Relaxed structures: Pm-3m CsCl(110) on Fd-3m ZnCr2O4(110)

2 cells of CsCl(110) on 1 of ZnCr2O4(110), with [1-10] along [1-10]; the film is strained by +1.9% and +0.7% in the plane and −0.9% along its normal. The learned potential PET-MAD placed the film on the substrate, for up to three pairs of terminations. DFT then relaxed up to 6 Å on each side of the interface, with the rest of the substrate held and the rest of the film rigid, and the same atoms of each slab alone.

The interface (14 Cl, 28 Cr, 14 Cs, 56 O and 14 Zn atoms), relaxed in r2SCAN+rVV10:
126
Lattice="5.899 0 0 0 8.2434 0 0 0 53.76" pbc="T T F"
O 0.013 5.864 6.667
O 0.001 2.295 7.068
Cr 0.004 4.18 7.101
Zn 0.002 7.149 8.085
O 1.529 0.111 8.4
O 4.374 0.111 8.399
O 1.392 3.936 8.44
O 4.508 3.94 8.435
Cr 1.342 1.935 8.475
Cr 4.558 1.937 8.472
Zn 2.95 4.939 8.691
O 2.952 1.991 9.581
Cr 2.953 8.187 9.665
O 5.898 2.176 9.842
Cr 0 4.127 9.93
O 0 6.064 9.967
O 2.95 6.27 9.985
Zn 2.949 3.043 11.299
O 1.359 4.211 11.34
O 4.539 4.211 11.339
Cr 1.462 6.216 11.322
Cr 4.438 6.215 11.323
O 1.643 8.156 11.306
O 4.256 8.156 11.306
Zn 0 0.934 11.375
O 0 6.109 12.65
O 2.95 6.256 12.65
Cr 2.95 0 12.79
Cr 0 4.122 12.79
O 2.95 1.987 12.931
O 0 2.135 12.931
O 1.615 0.074 14.265
O 4.284 0.074 14.265
Cr 1.475 2.061 14.265
Cr 4.424 2.061 14.265
O 1.334 4.048 14.265
O 4.565 4.048 14.265
Zn 2.95 5.152 14.265
Zn 0 7.213 14.265
O 2.95 1.987 15.599
O 0 2.135 15.599
Cr 2.95 0 15.74
Cr 0 4.122 15.74
O 0 6.109 15.88
O 2.95 6.256 15.88
Zn 0 1.03 17.214
Zn 2.95 3.091 17.214
O 1.334 4.196 17.214
O 4.565 4.196 17.214
Cr 1.475 6.183 17.214
Cr 4.424 6.183 17.214
O 1.615 8.17 17.214
O 4.284 8.17 17.214
O 0 6.109 18.549
O 2.95 6.256 18.549
Cr 2.95 0 18.689
Cr 0 4.122 18.689
O 2.95 1.987 18.83
O 0 2.135 18.83
O 1.615 0.074 20.164
O 4.284 0.074 20.164
Cr 1.475 2.061 20.164
Cr 4.424 2.061 20.164
O 1.334 4.048 20.164
O 4.565 4.048 20.164
Zn 2.95 5.152 20.164
Zn 0 7.213 20.164
O 2.95 1.987 21.498
O 0 2.135 21.498
Cr 2.95 0 21.639
Cr 0 4.122 21.639
O 0 6.109 21.779
O 2.95 6.256 21.779
Zn 0.006 0.949 23.053
Zn 2.95 3.06 23.108
O 1.335 4.192 23.117
O 4.551 4.199 23.105
Cr 1.469 6.193 23.114
Cr 4.434 6.191 23.11
O 1.638 8.162 23.121
O 4.28 8.156 23.096
O 0.002 6.098 24.442
O 2.957 6.249 24.439
O 5.879 2.155 24.63
Cr 5.883 4.135 24.552
O 2.987 1.969 24.743
Cr 2.991 8.227 24.665
Zn 2.907 4.939 25.775
Cr 1.389 1.935 25.909
O 1.629 0.11 26.031
O 4.409 0.071 25.982
Cr 4.55 1.923 25.993
O 1.326 3.962 26.012
O 4.532 3.988 26.065
Zn 0.071 7.19 26.24
O 0.057 2.116 27.274
Cr 5.869 4.183 27.431
O 0.408 5.899 27.589
Cl 4.722 4.019 29.526
Cs 1.791 1.781 29.778
Cs 1.988 6.247 29.91
Cl 4.802 8.179 30.075
Cl 1.885 3.986 32.603
Cs 4.817 1.958 32.731
Cs 4.859 6.068 32.713
Cl 1.877 8.148 32.795
Cs 1.889 1.948 35.578
Cl 4.839 4.009 35.578
Cs 1.889 6.07 35.578
Cl 4.839 8.131 35.578
Cs 4.839 1.948 38.447
Cl 1.889 4.009 38.447
Cs 4.839 6.07 38.447
Cl 1.889 8.131 38.447
Cs 1.889 1.948 41.315
Cl 4.839 4.009 41.315
Cs 1.889 6.07 41.315
Cl 4.839 8.131 41.315
Cs 4.847 1.952 44.2
Cl 1.888 4.007 44.219
Cs 4.847 6.074 44.2
Cl 1.888 8.129 44.219
Cl 4.829 4.008 47.04
Cl 4.829 8.13 47.04
Cs 1.886 1.948 47.06
Cs 1.886 6.07 47.06

The strained slab of Pm-3m CsCl(110) alone (14 Cl and 14 Cs atoms), relaxed in r2SCAN+rVV10:
28
Lattice="5.899 0 0 0 8.2434 0 0 0 30.24" pbc="T T F"
Cs 1.905 1.926 6.505
Cl 4.848 3.986 6.529
Cs 1.905 6.048 6.505
Cl 4.848 8.107 6.529
Cs 4.857 1.924 9.371
Cl 1.906 3.985 9.35
Cs 4.857 6.045 9.371
Cl 1.906 8.107 9.35
Cs 1.909 1.925 12.253
Cl 4.859 3.986 12.253
Cs 1.909 6.047 12.253
Cl 4.859 8.108 12.253
Cs 4.859 1.925 15.122
Cl 1.909 3.986 15.122
Cs 4.859 6.047 15.122
Cl 1.909 8.108 15.122
Cs 1.909 1.925 17.99
Cl 4.859 3.986 17.99
Cs 1.909 6.047 17.99
Cl 4.859 8.108 17.99
Cs 4.867 1.929 20.875
Cl 1.908 3.984 20.894
Cs 4.867 6.051 20.875
Cl 1.908 8.106 20.894
Cs 1.906 1.925 23.735
Cl 4.849 3.985 23.715
Cs 1.906 6.047 23.735
Cl 4.849 8.107 23.715
